Relaxed surfaces of Ag2HgSiTe4 (I-4)

Miller indices refer to the conventional cell with roughly a = 6.3 Å, c = 12.4 Å. A slab's termination, or an adsorbate's site, needn't be the most stable one. Unless it was free, the lattice is the bulk crystal's, which may come from another functional.

A (101) slab (6 Ag, 3 Hg, 3 Si and 12 Te atoms), relaxed in r2SCAN+rVV10 with the first 11 atoms held:
24
Lattice="6.3605 0 0 -3.1802 6.9128 0 0 0 30.5163" pbc="T T F"
Hg 0 1.262 11.436
Te 1.446 6.03 12.021
Ag 3.18 3.987 12.847
Te 1.507 1.916 13.728
Ag 0 6.712 14.259
Te -1.446 4.49 14.993
Si 0 2.524 15.671
Te 4.853 0.585 16.295
Hg 3.18 5.248 17.083
Te 1.446 3.103 17.669
Ag 3.18 1.061 18.495
Te 0.934 4.818 7.744
Ag 3.083 6.218 8.346
Ag 2.842 3.361 8.96
Te 1.893 0.703 9.352
Si 0.009 5.511 10
Te -1.492 3.577 10.681
Te -1.643 5.863 19.331
Ag 0.213 3.928 20.077
Te 5.057 1.636 20.464
Si 3.243 6.546 21.308
Hg 2.84 2.241 22.028
Te 1.699 4.757 22.189
Te 1.458 0.205 23.252

A (100) slab (8 Ag, 4 Hg, 4 Si and 16 Te atoms), relaxed in r2SCAN+rVV10:
32
Lattice="6.3605 0 0 0 12.2757 0 0 0 26.9548" pbc="T T F"
Te 2.1 1.548 6.987
Te 4.574 10.959 6.987
Hg 0.017 1.781 8.544
Si 3.222 12.223 8.566
Ag 6.05 9.867 8.875
Ag 3.166 5.949 10.163
Te 1.802 10.824 10.172
Te 4.435 1.444 10.307
Te 0.947 4.557 10.327
Te 5.076 7.739 10.405
Ag 0.065 0.062 11.703
Ag 3.054 3.456 11.728
Si 0.01 6.214 11.983
Hg 3.265 9.189 12.03
Te 1.757 1.538 13.431
Te 4.736 4.851 13.381
Te 1.423 7.676 13.524
Te 4.805 10.989 13.574
Hg 6.276 3.051 14.925
Si 3.17 0.076 14.972
Ag 0.126 9.594 15.227
Ag 3.115 6.2 15.252
Te 4.465 1.601 16.55
Te 5.106 7.582 16.648
Te 2.233 10.695 16.627
Te 1.379 4.686 16.783
Ag 0.014 12.087 16.792
Ag 3.491 3.729 18.08
Si 6.319 6.085 18.389
Hg 3.163 7.919 18.411
Te 4.967 4.821 19.968
Te 1.081 7.686 19.968

A (101) slab (12 Ag, 6 Hg, 6 Si and 24 Te atoms), relaxed in r2SCAN+rVV10 with the first 26 atoms held:
48
Lattice="7.6093 0 0 -2.2926 11.5567 0 0 0 31.3423" pbc="T T F"
Hg 3.805 5.251 11.436
Hg -1.146 11.029 11.436
Te -0.078 1.945 12.021
Te 2.581 7.723 12.021
Ag 4.951 1.223 12.847
Ag 0 7.001 12.847
Te 3.769 3.609 13.728
Te -1.182 9.387 13.728
Ag 1.146 2.973 14.259
Ag 3.805 8.752 14.259
Te -0.268 5.215 14.993
Te 2.391 10.994 14.993
Si 4.951 4.724 15.671
Si 0 10.502 15.671
Te 1.162 1.124 16.295
Te 3.82 6.903 16.295
Hg 6.097 0.696 17.083
Hg 1.146 6.474 17.083
Te 4.873 3.168 17.669
Te -0.078 8.946 17.669
Ag 2.293 2.446 18.495
Ag 4.951 8.224 18.495
Te 1.11 4.832 19.375
Te 3.769 10.61 19.375
Ag 6.097 4.196 19.907
Ag 1.146 9.975 19.907
Te 1.779 8.4 7.832
Te 6.519 2.965 7.886
Ag 6.738 0.422 8.49
Ag -0.445 7.646 9.056
Ag 4.284 2.042 9.189
Te 2.428 4.088 9.273
Te 5.128 9.595 9.397
Si 2.666 9.2 9.947
Si 0.096 3.544 10.024
Te -1.114 5.672 10.748
Te 1.558 11.406 10.705
Te 2.042 0.684 20.619
Te 4.505 6.377 20.553
Si 7.208 0.364 21.257
Si 2.11 5.947 21.383
Te 0.745 7.99 21.991
Te 6.218 2.511 22.117
Hg 3.442 2.513 22.182
Hg 5.37 8.258 22.234
Ag 2.605 9.849 22.38
Te 2.151 4.58 23.44
Te 4.937 10.63 23.47

A (103) slab (6 Ag, 3 Hg, 3 Si and 12 Te atoms), relaxed in r2SCAN+rVV10 with the first 10 atoms held:
24
Lattice="6.3605 0 0 -3.1802 11.3446 0 0 0 24.254" pbc="T T F"
Te -1.446 5.364 10.171
Ag 0 7.656 10.641
Te -1.673 9.756 11.234
Ag 3.18 0.646 11.502
Te 1.446 2.829 11.802
Hg 3.18 4.981 12.362
Te 1.673 7.324 12.799
Si 3.18 9.316 13.222
Te 4.915 0.015 13.613
Ag 0 2.307 14.083
Te 0.896 3.691 7.541
Te 1.091 7.896 8.024
Ag 3.15 2.695 8.425
Ag 2.576 5.628 8.68
Te 4.976 1.068 9.393
Hg 2.756 9.274 9.438
Si -0.111 3.203 9.773
Te 4.726 4.466 14.693
Ag -0.092 6.92 14.927
Hg -0.501 11.157 15.201
Te -2.012 8.867 15.42
Si 2.659 4.252 16.015
Te 1.594 2.061 16.426
Te 1.601 6.087 17.062

A (102) slab (10 Ag, 5 Hg, 5 Si and 20 Te atoms), relaxed in r2SCAN+rVV10 with the first 8 atoms held:
40
Lattice="6.3605 0 0 0 17.6781 0 0 0 23.5362" pbc="T T F"
Te 4.626 15.301 11.617
Te 4.853 2.226 11.719
Si 0 4.262 11.747
Te 4.915 6.342 11.732
Ag 0 8.682 11.747
Ag 0 13.101 11.747
Hg 0 17.521 11.747
Te 4.687 10.858 11.919
Te 4.516 2.138 6.63
Te 4.791 10.638 7.184
Te 4.933 6.568 7.339
Te 4.372 15.4 7.416
Ag 5.777 0.069 7.951
Hg 6.124 3.716 7.987
Ag 5.647 13.081 7.983
Si 5.924 8.628 8.071
Ag 3.716 1.93 9.224
Ag 3.142 6.488 9.533
Te 1.568 8.807 9.462
Hg 3.284 11.26 9.528
Te 1.555 13.404 9.48
Si 3.091 15.439 9.522
Te 1.736 17.579 9.518
Te 1.679 4.132 9.833
Te 1.902 13.051 13.828
Ag 3.173 2.353 13.937
Te 1.279 4.325 13.921
Te 1.739 8.646 13.892
Si 3.086 10.763 13.915
Hg 3.598 6.257 14.233
Ag 3.571 15.408 14.197
Te 1.353 17.325 14.228
Si 5.521 17.068 15.345
Hg 6.048 12.76 15.387
Ag 5.894 8.233 15.526
Ag 5.433 3.798 15.569
Te 4.439 10.628 16.026
Te 4.365 1.358 16.232
Te 4.878 15.052 16.616
Te 4.618 6.144 16.722
